Relaxed structures from a DFT study of these cases:
- a 2-atom Re cluster on bare α-Al2O3(0001)
- a single Re adatom on bare α-Al2O3(0001)
- a 3-atom Re cluster on bare α-Al2O3(0001)
- a 4-atom Re cluster on bare α-Al2O3(0001)
- a 5-atom Re cluster on bare α-Al2O3(0001)
- a 6-atom Re cluster on bare α-Al2O3(0001)

They can include metastable forms and reference structures, such as a clean host or a free molecule. Learned potentials proposed many of the starting structures, and made any amorphous part.

A slab (Al56O84Re3, net moment 1 μB), relaxed in r2SCAN+rVV10 with the first 35 atoms held:
143
Lattice="12.5758 0 0 -6.2879 10.891 0 0 0 25.3" pbc="T T F"
Al 0.001 0 2
Al 8.085 1.556 2
Al 3.594 3.112 2
Al -0.897 4.668 2
Al 7.187 6.224 2
Al 2.696 7.78 2
Al -1.796 9.336 2
O 11.002 0.59 2.137
O 1.299 1.069 2.137
O 3.871 1.453 2.137
O 6.511 2.146 2.137
O 9.383 2.625 2.137
O -0.621 3.009 2.137
O 2.019 3.702 2.137
O 4.892 4.181 2.137
O 7.464 4.565 2.137
O -2.472 5.258 2.137
O 0.401 5.737 2.137
O 2.972 6.121 2.137
O 5.612 6.814 2.137
O -4.091 7.293 2.137
O -1.519 7.677 2.137
O 1.121 8.369 2.137
O 3.994 8.848 2.137
O 6.565 9.233 2.137
O -3.37 9.925 2.137
O -0.498 10.404 2.137
O 2.074 10.789 2.137
Al 5.39 1.038 3.002
Al 0.899 2.593 3.002
Al 8.984 4.149 3.002
Al 4.492 5.705 3.002
Al 0.001 7.261 3.002
Al -4.49 8.817 3.002
Al 3.594 10.373 3.002
Al 2.695 0.516 3.288
Al 10.782 2.077 3.287
Al 6.29 3.624 3.275
Al 1.79 5.189 3.287
Al -2.687 6.742 3.285
Al 5.39 8.304 3.285
Al 0.897 9.854 3.284
O 4.269 0.061 4.286
O 6.787 0.555 4.261
O 9.6 0.932 4.271
O -0.216 1.618 4.29
O 2.29 2.109 4.278
O 5.089 2.501 4.279
O 7.873 3.18 4.263
O 10.392 3.673 4.285
O 0.611 4.044 4.287
O 3.377 4.728 4.281
O 5.89 5.245 4.282
O 8.712 5.605 4.268
O -1.102 6.287 4.277
O 1.419 6.782 4.295
O 4.202 7.16 4.293
O 6.952 7.831 4.304
O -3.098 8.338 4.29
O -0.285 8.704 4.278
O 2.482 9.4 4.277
O 4.998 9.896 4.286
O -4.786 10.263 4.291
Al 8.088 1.552 5.137
Al 12.571 0.003 5.191
Al 3.563 3.093 5.174
Al -0.891 4.678 5.192
Al 7.227 6.212 5.156
Al 2.691 7.808 5.196
Al -1.792 9.323 5.187
Al 4.475 5.716 5.506
Al 5.374 1.011 5.603
Al 0.881 2.591 5.6
Al 9.019 4.144 5.607
Al 0.002 7.258 5.596
Al -4.494 8.826 5.603
Al 3.598 10.382 5.594
O 6.696 2.035 6.381
O 7.462 4.798 6.405
O -0.688 10.281 6.445
O 8.366 0.104 6.452
O 11.173 0.487 6.493
O 1.117 0.98 6.502
O 3.883 1.694 6.482
O 9.187 2.516 6.457
O -0.625 3.219 6.502
O 2.187 3.58 6.477
O 4.713 4.13 6.473
O -2.278 5.159 6.462
O 0.223 5.642 6.49
O 3.034 6.301 6.53
O 8.273 7.189 6.478
O -1.511 7.876 6.488
O 1.305 8.252 6.486
O 3.806 8.765 6.481
O 6.567 9.435 6.502
O -3.2 9.821 6.497
O 5.689 6.624 6.619
Al 6.313 3.606 7.216
Al 2.731 0.528 7.519
Al 10.744 2.105 7.509
Al 1.78 5.172 7.509
Al -2.687 6.727 7.495
Al 5.376 8.334 7.54
Al 0.876 9.882 7.475
Al 8.069 1.538 7.7
Al 0.001 0.025 7.774
Al 3.601 3.093 7.782
Al -0.943 4.659 7.79
Al 7.241 6.209 7.78
Al 2.684 7.815 7.801
Al -1.788 9.373 7.778
Al 4.497 5.758 8.218
O 6.924 0.484 8.54
O 7.67 3.159 8.459
O 4.15 0.022 8.628
O 9.565 1.165 8.629
O -0.415 1.543 8.646
O 5.192 2.678 8.587
O 10.482 3.582 8.65
O 0.603 4.251 8.642
O 3.236 4.647 8.571
O 6.068 5.056 8.625
O 8.732 5.754 8.602
O -1.299 6.195 8.647
O 1.568 6.677 8.625
O 4.209 7.391 8.632
O 6.801 7.737 8.634
O -2.916 8.235 8.624
O -0.273 8.929 8.632
O 2.283 9.342 8.634
O -4.764 10.486 8.646
O 2.481 2.015 8.661
O 5.161 9.82 8.656
Al 0.897 2.596 8.784
Al -0.004 7.268 8.771
Al -4.488 8.824 8.79
Al 3.58 10.404 8.815
Al 5.445 1.005 9.273
Al 8.965 4.159 9.26
Re 6.502 3.56 10.126
Re 5.821 1.896 11.777
Re 7.741 2.989 11.894

A slab (Al56O84Re3, net moment 1 μB), relaxed in r2SCAN+rVV10 with the first 35 atoms held:
143
Lattice="12.5758 0 0 -6.2879 10.891 0 0 0 25.3" pbc="T T F"
Al 0.001 0 2
Al 8.085 1.556 2
Al 3.594 3.112 2
Al -0.897 4.668 2
Al 7.187 6.224 2
Al 2.696 7.78 2
Al -1.796 9.336 2
O 11.002 0.59 2.137
O 1.299 1.069 2.137
O 3.871 1.453 2.137
O 6.511 2.146 2.137
O 9.383 2.625 2.137
O -0.621 3.009 2.137
O 2.019 3.702 2.137
O 4.892 4.181 2.137
O 7.464 4.565 2.137
O -2.472 5.258 2.137
O 0.401 5.737 2.137
O 2.972 6.121 2.137
O 5.612 6.814 2.137
O -4.091 7.293 2.137
O -1.519 7.677 2.137
O 1.121 8.369 2.137
O 3.994 8.848 2.137
O 6.565 9.233 2.137
O -3.37 9.925 2.137
O -0.498 10.404 2.137
O 2.074 10.789 2.137
Al 5.39 1.038 3.002
Al 0.899 2.593 3.002
Al 8.984 4.149 3.002
Al 4.492 5.705 3.002
Al 0.001 7.261 3.002
Al -4.49 8.817 3.002
Al 3.594 10.373 3.002
Al 2.696 0.517 3.286
Al 10.782 2.077 3.284
Al 6.289 3.629 3.275
Al 1.795 5.188 3.286
Al -2.691 6.742 3.285
Al 5.39 8.301 3.284
Al 0.897 9.852 3.281
O 4.271 0.06 4.286
O 6.791 0.552 4.261
O 9.602 0.93 4.27
O -0.215 1.619 4.29
O 2.292 2.114 4.281
O 5.095 2.493 4.275
O 7.874 3.179 4.266
O 10.39 3.673 4.284
O 0.61 4.044 4.29
O 3.375 4.731 4.283
O 5.888 5.237 4.279
O 8.703 5.606 4.275
O -1.107 6.287 4.278
O 1.407 6.783 4.283
O 4.205 7.16 4.289
O 6.965 7.843 4.29
O -3.092 8.342 4.289
O -0.286 8.705 4.277
O 2.484 9.396 4.279
O 4.999 9.896 4.287
O -4.78 10.27 4.29
Al 8.091 1.55 5.133
Al 0.001 0.004 5.189
Al 3.579 3.103 5.163
Al -0.896 4.678 5.189
Al 7.196 6.228 5.159
Al 2.688 7.786 5.18
Al -1.788 9.325 5.187
Al 5.375 1.007 5.597
Al 0.888 2.595 5.594
Al 9.011 4.15 5.603
Al 4.479 5.725 5.571
Al -0.002 7.261 5.587
Al -4.483 8.826 5.594
Al 3.602 10.373 5.586
O 6.699 2.027 6.384
O 7.454 4.793 6.418
O -0.685 10.281 6.447
O 8.374 0.099 6.454
O 11.172 0.481 6.493
O 1.119 0.986 6.503
O 3.885 1.686 6.48
O 9.186 2.518 6.46
O -0.621 3.216 6.503
O 2.192 3.588 6.486
O 4.707 4.096 6.458
O -2.278 5.155 6.463
O 0.218 5.648 6.488
O 2.988 6.327 6.489
O 5.771 6.671 6.531
O 8.299 7.198 6.48
O -1.505 7.877 6.49
O 1.295 8.257 6.482
O 3.815 8.752 6.483
O 6.581 9.439 6.495
O -3.195 9.821 6.499
Al 6.3 3.599 7.199
Al 2.734 0.527 7.516
Al 10.748 2.101 7.505
Al 1.786 5.185 7.477
Al -2.686 6.729 7.491
Al 5.394 8.306 7.493
Al 0.881 9.874 7.472
Al 8.074 1.535 7.694
Al 7.232 6.215 7.748
Al 0.003 0.016 7.772
Al 3.611 3.094 7.757
Al -0.94 4.66 7.786
Al 2.691 7.795 7.761
Al -1.784 9.37 7.779
O 6.933 0.479 8.541
O 7.662 3.158 8.463
O 4.152 0.019 8.63
O 9.567 1.16 8.627
O -0.413 1.537 8.643
O 5.197 2.687 8.596
O 10.486 3.58 8.65
O 0.612 4.254 8.627
O 3.219 4.624 8.613
O 8.722 5.758 8.595
O -1.296 6.194 8.645
O 1.585 6.671 8.627
O 4.214 7.383 8.642
O 6.796 7.728 8.632
O -2.911 8.234 8.628
O -0.268 8.927 8.634
O 2.293 9.321 8.618
O 5.165 9.796 8.636
O -4.761 10.482 8.642
O 2.491 2.018 8.651
Al 0.902 2.595 8.743
O 6.079 5.076 8.672
Al 4.48 5.729 8.747
Al 0.006 7.264 8.742
Al -4.489 8.818 8.763
Al 3.587 10.393 8.771
Al 8.969 4.166 9.239
Al 5.448 1 9.257
Re 6.529 3.535 10.139
Re 5.823 1.864 11.777
Re 7.753 2.929 11.906

A slab (Al56O84Re3, net moment 1 μB), relaxed in PBEsol with the first 35 atoms held:
143
Lattice="12.5758 0 0 -6.2879 10.891 0 0 0 25.3" pbc="T T F"
Al 0.001 0 2
Al 8.085 1.556 2
Al 3.594 3.112 2
Al -0.897 4.668 2
Al 7.187 6.224 2
Al 2.696 7.78 2
Al -1.796 9.336 2
O 11.002 0.59 2.137
O 1.299 1.069 2.137
O 3.871 1.453 2.137
O 6.511 2.146 2.137
O 9.383 2.625 2.137
O -0.621 3.009 2.137
O 2.019 3.702 2.137
O 4.892 4.181 2.137
O 7.464 4.565 2.137
O -2.472 5.258 2.137
O 0.401 5.737 2.137
O 2.972 6.121 2.137
O 5.612 6.814 2.137
O -4.091 7.293 2.137
O -1.519 7.677 2.137
O 1.121 8.369 2.137
O 3.994 8.848 2.137
O 6.565 9.233 2.137
O -3.37 9.925 2.137
O -0.498 10.404 2.137
O 2.074 10.789 2.137
Al 5.39 1.038 3.002
Al 0.899 2.593 3.002
Al 8.984 4.149 3.002
Al 4.492 5.705 3.002
Al 0.001 7.261 3.002
Al -4.49 8.817 3.002
Al 3.594 10.373 3.002
Al 2.698 0.52 3.292
Al 10.778 2.076 3.291
Al 6.289 3.631 3.294
Al 1.795 5.187 3.299
Al -2.693 6.744 3.299
Al 5.39 8.295 3.292
Al 0.9 9.852 3.299
O 4.281 0.066 4.292
O 6.786 0.559 4.287
O 9.595 0.935 4.29
O -0.217 1.629 4.275
O 2.302 2.116 4.29
O 5.105 2.494 4.291
O 7.865 3.174 4.291
O 10.38 3.675 4.291
O 0.613 4.051 4.297
O 3.379 4.735 4.288
O 5.896 5.224 4.29
O 8.7 5.598 4.288
O -1.116 6.289 4.306
O 1.401 6.781 4.306
O 4.205 7.152 4.292
O 6.971 7.841 4.29
O -3.085 8.336 4.297
O -0.284 8.715 4.307
O 2.475 9.396 4.297
O 4.988 9.888 4.275
O -4.768 10.266 4.275
Al 0.001 0 5.114
Al 8.081 1.55 5.184
Al 3.592 3.119 5.185
Al -0.902 4.667 5.202
Al 7.194 6.222 5.183
Al 2.7 7.776 5.202
Al -1.795 9.341 5.202
Al 5.399 1.037 5.587
Al 0.902 2.61 5.621
Al 8.98 4.158 5.588
Al 4.487 5.698 5.589
Al 0.001 7.262 5.614
Al -4.478 8.806 5.621
Al 3.579 10.367 5.621
O 8.356 0.118 6.481
O 11.189 0.484 6.452
O 1.114 0.96 6.452
O 3.891 1.662 6.489
O 6.675 2.03 6.505
O 9.192 2.539 6.487
O -0.63 3.219 6.48
O 2.212 3.596 6.483
O 4.709 4.095 6.504
O 7.481 4.765 6.504
O -2.316 5.129 6.535
O 0.217 5.639 6.524
O 3.005 6.321 6.534
O 5.783 6.69 6.486
O 8.298 7.177 6.481
O -1.513 7.886 6.525
O 1.298 8.26 6.524
O 3.819 8.737 6.481
O 6.562 9.447 6.451
O -3.185 9.828 6.48
O -0.687 10.334 6.536
Al 2.71 0.541 7.419
Al 10.753 2.077 7.417
Al 5.404 8.272 7.419
Al 6.288 3.63 7.505
Al 1.793 5.168 7.531
Al -2.71 6.758 7.532
Al 0.922 9.86 7.532
Al -0.001 0 7.632
Al 8.097 1.536 7.782
Al 3.571 3.113 7.783
Al -0.877 4.639 7.814
Al 7.199 6.239 7.78
Al 2.713 7.816 7.815
Al -1.834 9.332 7.816
O 9.644 1.124 8.613
O -0.415 1.548 8.583
O 2.441 1.98 8.619
O 5.103 2.701 8.646
O 7.687 3.068 8.646
O 6.077 5.12 8.646
O 6.783 7.781 8.614
O 5.171 9.755 8.593
O -4.743 10.477 8.581
O 6.987 0.445 8.682
Al 5.395 1.031 8.682
O -2.006 3.519 8.688
O 0.637 4.197 8.671
Al 8.987 4.154 8.693
O 3.182 4.621 8.683
Al 4.487 5.704 8.697
O 8.7 5.826 8.682
O -1.305 6.179 8.671
O 1.593 6.674 8.671
Al 0.002 7.261 8.749
O 4.246 7.392 8.686
O -2.976 8.245 8.674
O -0.284 8.933 8.672
O 2.344 9.349 8.67
O -2.236 10.871 8.685
Al 0.946 2.596 9.251
Al -4.522 8.774 9.252
Al 3.573 10.419 9.265
Re 1.279 0.149 10.594
Re 11.787 1.089 10.602
Re 5.75 9.68 10.607

A slab (Al56O84Re3, net moment 1 μB), relaxed in rev-vdW-DF2 with the first 35 atoms held:
143
Lattice="12.5758 0 0 -6.2879 10.891 0 0 0 25.3" pbc="T T F"
Al 0.001 0 2
Al 8.085 1.556 2
Al 3.594 3.112 2
Al -0.897 4.668 2
Al 7.187 6.224 2
Al 2.696 7.78 2
Al -1.796 9.336 2
O 11.002 0.59 2.137
O 1.299 1.069 2.137
O 3.871 1.453 2.137
O 6.511 2.146 2.137
O 9.383 2.625 2.137
O -0.621 3.009 2.137
O 2.019 3.702 2.137
O 4.892 4.181 2.137
O 7.464 4.565 2.137
O -2.472 5.258 2.137
O 0.401 5.737 2.137
O 2.972 6.121 2.137
O 5.612 6.814 2.137
O -4.091 7.293 2.137
O -1.519 7.677 2.137
O 1.121 8.369 2.137
O 3.994 8.848 2.137
O 6.565 9.233 2.137
O -3.37 9.925 2.137
O -0.498 10.404 2.137
O 2.074 10.789 2.137
Al 5.39 1.038 3.002
Al 0.899 2.593 3.002
Al 8.984 4.149 3.002
Al 4.492 5.705 3.002
Al 0.001 7.261 3.002
Al -4.49 8.817 3.002
Al 3.594 10.373 3.002
Al 2.699 0.52 3.299
Al 10.777 2.077 3.298
Al 6.289 3.631 3.302
Al 1.796 5.187 3.307
Al -2.693 6.744 3.306
Al 5.39 8.295 3.299
Al 0.9 9.852 3.307
O 4.28 0.064 4.301
O 6.788 0.559 4.298
O 9.595 0.936 4.298
O -0.218 1.627 4.285
O 2.302 2.115 4.299
O 5.105 2.493 4.299
O 7.866 3.174 4.299
O 10.382 3.675 4.301
O 0.611 4.05 4.306
O 3.378 4.734 4.298
O 5.895 5.224 4.299
O 8.699 5.6 4.298
O -1.116 6.288 4.313
O 1.402 6.78 4.313
O 4.204 7.154 4.301
O 6.97 7.841 4.298
O -3.085 8.338 4.306
O -0.284 8.715 4.313
O 2.476 9.395 4.306
O 4.99 9.889 4.284
O -4.769 10.268 4.285
Al 0.001 0 5.127
Al 8.082 1.553 5.194
Al 3.594 3.117 5.195
Al -0.902 4.669 5.212
Al 7.191 6.222 5.194
Al 2.698 7.775 5.213
Al -1.793 9.339 5.213
Al 5.4 1.035 5.611
Al 0.901 2.61 5.635
Al 8.98 4.159 5.611
Al 4.486 5.697 5.611
Al 0.001 7.262 5.634
Al -4.477 8.806 5.635
Al 3.578 10.366 5.635
O 8.354 0.115 6.499
O 11.188 0.484 6.474
O 1.114 0.962 6.474
O 3.887 1.661 6.505
O 6.68 2.035 6.52
O 9.195 2.536 6.503
O -0.631 3.215 6.502
O 2.21 3.599 6.502
O 4.711 4.088 6.519
O 7.474 4.767 6.519
O -2.308 5.136 6.548
O 0.219 5.636 6.537
O 2.996 6.324 6.547
O 5.785 6.694 6.502
O 8.302 7.177 6.5
O -1.516 7.886 6.538
O 1.3 8.263 6.537
O 3.822 8.737 6.503
O 6.564 9.445 6.472
O -3.187 9.831 6.502
O -0.685 10.324 6.549
Al 2.71 0.542 7.441
Al 10.752 2.076 7.439
Al 5.405 8.272 7.441
Al 6.288 3.63 7.518
Al 1.793 5.172 7.544
Al -2.706 6.756 7.545
Al 0.918 9.858 7.545
Al -0.001 0 7.657
Al 8.095 1.538 7.799
Al 3.575 3.113 7.801
Al -0.878 4.642 7.833
Al 7.198 6.236 7.798
Al 2.711 7.812 7.834
Al -1.829 9.331 7.834
O 9.64 1.122 8.637
O -0.409 1.547 8.62
O 2.442 1.984 8.644
O 6.787 7.779 8.639
O 5.167 9.761 8.627
O -4.747 10.472 8.615
O 6.981 0.449 8.708
O 5.103 2.699 8.678
O 7.689 3.069 8.678
O -2.009 3.525 8.722
O 0.636 4.2 8.694
O 3.188 4.624 8.709
O 6.075 5.122 8.677
O 8.699 5.819 8.708
O -1.299 6.181 8.702
O 1.588 6.677 8.702
O 4.242 7.387 8.72
O -2.973 8.244 8.697
O -0.285 8.928 8.703
O 2.341 9.347 8.693
O -2.229 10.87 8.72
Al 5.394 1.034 8.813
Al 8.985 4.152 8.822
Al 4.49 5.704 8.825
Al 0.002 7.261 8.862
Al 0.948 2.601 9.282
Al -4.518 8.77 9.283
Al 3.566 10.417 9.297
Re 1.288 0.146 10.654
Re 11.787 1.097 10.662
Re 5.743 9.675 10.665

A slab (Al56O84Re3, net moment 1 μB), relaxed in PBEsol with the first 35 atoms held:
143
Lattice="12.5758 0 0 -6.2879 10.891 0 0 0 25.3" pbc="T T F"
Al 0.001 0 2
Al 8.085 1.556 2
Al 3.594 3.112 2
Al -0.897 4.668 2
Al 7.187 6.224 2
Al 2.696 7.78 2
Al -1.796 9.336 2
O 11.002 0.59 2.137
O 1.299 1.069 2.137
O 3.871 1.453 2.137
O 6.511 2.146 2.137
O 9.383 2.625 2.137
O -0.621 3.009 2.137
O 2.019 3.702 2.137
O 4.892 4.181 2.137
O 7.464 4.565 2.137
O -2.472 5.258 2.137
O 0.401 5.737 2.137
O 2.972 6.121 2.137
O 5.612 6.814 2.137
O -4.091 7.293 2.137
O -1.519 7.677 2.137
O 1.121 8.369 2.137
O 3.994 8.848 2.137
O 6.565 9.233 2.137
O -3.37 9.925 2.137
O -0.498 10.404 2.137
O 2.074 10.789 2.137
Al 5.39 1.038 3.002
Al 0.899 2.593 3.002
Al 8.984 4.149 3.002
Al 4.492 5.705 3.002
Al 0.001 7.261 3.002
Al -4.49 8.817 3.002
Al 3.594 10.373 3.002
Al 2.695 0.516 3.299
Al 10.781 2.077 3.297
Al 6.29 3.624 3.286
Al 1.79 5.188 3.297
Al -2.686 6.742 3.296
Al 5.391 8.305 3.295
Al 0.897 9.853 3.295
O 4.267 0.062 4.295
O 6.787 0.554 4.269
O 9.602 0.931 4.279
O -0.218 1.62 4.3
O 2.287 2.107 4.287
O 5.089 2.502 4.289
O 7.873 3.183 4.271
O 10.392 3.671 4.294
O 0.611 4.045 4.297
O 3.375 4.728 4.289
O 5.89 5.243 4.289
O 8.714 5.605 4.277
O -1.102 6.289 4.286
O 1.42 6.78 4.306
O 4.204 7.161 4.301
O 6.952 7.833 4.313
O -3.098 8.338 4.299
O -0.282 8.704 4.286
O 2.481 9.401 4.287
O 4.998 9.894 4.295
O -4.784 10.264 4.3
Al 8.088 1.553 5.148
Al 12.572 0.004 5.206
Al 3.562 3.092 5.189
Al -0.893 4.679 5.207
Al 7.226 6.213 5.168
Al 2.692 7.807 5.211
Al -1.79 9.323 5.202
Al 4.476 5.716 5.515
Al 5.373 1.011 5.617
Al 0.88 2.592 5.613
Al 9.018 4.143 5.622
Al 0.002 7.257 5.608
Al -4.493 8.827 5.615
Al 3.598 10.382 5.607
O 6.697 2.033 6.396
O 7.46 4.801 6.422
O 8.366 0.1 6.472
O 11.17 0.486 6.514
O 1.118 0.983 6.524
O 3.884 1.697 6.502
O 9.186 2.513 6.474
O -0.625 3.217 6.525
O 2.184 3.579 6.5
O 4.711 4.134 6.494
O -2.277 5.16 6.479
O 0.223 5.645 6.513
O 8.275 7.191 6.496
O -1.507 7.874 6.509
O 1.305 8.25 6.507
O 3.807 8.765 6.501
O 6.569 9.434 6.522
O -3.2 9.822 6.518
O -0.687 10.28 6.462
O 3.038 6.298 6.551
O 5.689 6.622 6.637
Al 6.312 3.603 7.237
Al 2.736 0.53 7.549
Al 10.739 2.107 7.538
Al 1.78 5.17 7.539
Al -2.686 6.726 7.521
Al 0.875 9.883 7.503
Al 5.377 8.332 7.567
Al 8.065 1.539 7.723
Al 0.002 0.025 7.8
Al 3.605 3.092 7.812
Al -0.948 4.659 7.818
Al 7.244 6.207 7.804
Al 2.686 7.813 7.829
Al -1.785 9.377 7.806
Al 4.492 5.758 8.211
O 7.664 3.163 8.481
O 6.929 0.482 8.574
O 5.202 2.684 8.622
O 3.233 4.645 8.607
O 8.735 5.76 8.637
O 4.15 0.025 8.66
O 9.562 1.176 8.665
O -0.428 1.538 8.68
O 2.489 2.011 8.698
O 10.479 3.58 8.686
O 0.602 4.26 8.678
O 6.068 5.058 8.66
O -1.308 6.192 8.684
O 1.577 6.67 8.66
O 4.213 7.391 8.665
O 6.795 7.732 8.665
O -2.906 8.23 8.656
O -0.27 8.939 8.668
O 2.275 9.338 8.668
O 5.17 9.813 8.691
O -4.762 10.498 8.68
Al 0.895 2.595 8.761
Al -0.004 7.268 8.751
Al -4.487 8.826 8.773
Al 3.582 10.405 8.801
Al 5.452 0.998 9.339
Al 8.959 4.161 9.314
Re 6.506 3.583 10.135
Re 5.76 1.953 11.796
Re 7.717 2.895 11.907

A slab (Al56O84Re3, net moment 1 μB), relaxed in rev-vdW-DF2 with the first 35 atoms held:
143
Lattice="12.5758 0 0 -6.2879 10.891 0 0 0 25.3" pbc="T T F"
Al 0.001 0 2
Al 8.085 1.556 2
Al 3.594 3.112 2
Al -0.897 4.668 2
Al 7.187 6.224 2
Al 2.696 7.78 2
Al -1.796 9.336 2
O 11.002 0.59 2.137
O 1.299 1.069 2.137
O 3.871 1.453 2.137
O 6.511 2.146 2.137
O 9.383 2.625 2.137
O -0.621 3.009 2.137
O 2.019 3.702 2.137
O 4.892 4.181 2.137
O 7.464 4.565 2.137
O -2.472 5.258 2.137
O 0.401 5.737 2.137
O 2.972 6.121 2.137
O 5.612 6.814 2.137
O -4.091 7.293 2.137
O -1.519 7.677 2.137
O 1.121 8.369 2.137
O 3.994 8.848 2.137
O 6.565 9.233 2.137
O -3.37 9.925 2.137
O -0.498 10.404 2.137
O 2.074 10.789 2.137
Al 5.39 1.038 3.002
Al 0.899 2.593 3.002
Al 8.984 4.149 3.002
Al 4.492 5.705 3.002
Al 0.001 7.261 3.002
Al -4.49 8.817 3.002
Al 3.594 10.373 3.002
Al 2.694 0.516 3.307
Al 10.782 2.077 3.305
Al 6.29 3.624 3.294
Al 1.791 5.188 3.306
Al -2.686 6.742 3.303
Al 5.39 8.305 3.304
Al 0.897 9.853 3.302
O 4.267 0.061 4.304
O 6.787 0.553 4.278
O 9.602 0.933 4.29
O -0.218 1.619 4.309
O 2.29 2.107 4.298
O 5.089 2.503 4.298
O 7.872 3.18 4.282
O 10.393 3.671 4.303
O 0.612 4.045 4.305
O 3.376 4.729 4.3
O 5.891 5.242 4.301
O 8.714 5.605 4.286
O -1.104 6.288 4.296
O 1.42 6.781 4.315
O 4.205 7.161 4.313
O 6.95 7.832 4.323
O -3.097 8.336 4.306
O -0.283 8.705 4.296
O 2.48 9.401 4.295
O 4.998 9.895 4.305
O -4.784 10.264 4.309
Al 12.572 0.004 5.216
Al 8.087 1.551 5.161
Al 3.564 3.094 5.201
Al -0.891 4.678 5.217
Al 7.226 6.212 5.18
Al 2.691 7.808 5.221
Al -1.792 9.322 5.211
Al 4.476 5.717 5.54
Al 5.373 1.01 5.629
Al 0.882 2.591 5.633
Al 9.018 4.143 5.635
Al 0.002 7.258 5.629
Al -4.494 8.827 5.634
Al 3.599 10.383 5.626
O 6.695 2.032 6.418
O 7.461 4.798 6.445
O 8.363 0.102 6.49
O 11.173 0.491 6.531
O 1.121 0.978 6.54
O 3.884 1.692 6.522
O 9.188 2.515 6.496
O -0.627 3.217 6.54
O 2.189 3.582 6.517
O 4.716 4.129 6.515
O -2.279 5.16 6.499
O 0.225 5.64 6.528
O 8.276 7.19 6.513
O -1.514 7.875 6.524
O 1.305 8.256 6.524
O 3.808 8.763 6.518
O 6.563 9.434 6.538
O -3.2 9.824 6.531
O -0.686 10.281 6.483
O 3.031 6.3 6.57
O 5.691 6.629 6.659
Al 6.315 3.6 7.263
Al -2.686 6.729 7.536
Al 0.875 9.883 7.52
Al 2.731 0.526 7.562
Al 10.744 2.106 7.554
Al 1.779 5.17 7.55
Al 5.377 8.336 7.581
Al 8.067 1.537 7.748
Al 0.002 0.025 7.819
Al 3.606 3.089 7.833
Al -0.943 4.659 7.837
Al 7.245 6.212 7.823
Al 2.682 7.817 7.845
Al -1.789 9.371 7.823
Al 4.495 5.76 8.295
O 7.669 3.161 8.515
O 6.926 0.483 8.602
O 3.232 4.642 8.638
O 4.145 0.019 8.68
O 9.564 1.171 8.693
O -0.419 1.54 8.71
O 2.487 2.011 8.727
O 5.2 2.68 8.656
O 10.485 3.58 8.711
O 0.604 4.256 8.706
O 6.075 5.062 8.697
O 8.736 5.761 8.66
O -1.302 6.194 8.71
O 1.574 6.674 8.689
O 4.208 7.4 8.696
O 6.798 7.736 8.697
O -2.911 8.232 8.687
O -0.274 8.934 8.695
O 2.278 9.34 8.698
O 5.165 9.819 8.718
O -4.765 10.49 8.709
Al 0.897 2.597 8.87
Al -0.002 7.269 8.86
Al -4.487 8.825 8.878
Al 3.58 10.405 8.899
Al 8.967 4.165 9.337
Al 5.443 0.987 9.363
Re 6.513 3.574 10.196
Re 5.712 1.928 11.841
Re 7.701 2.825 11.975
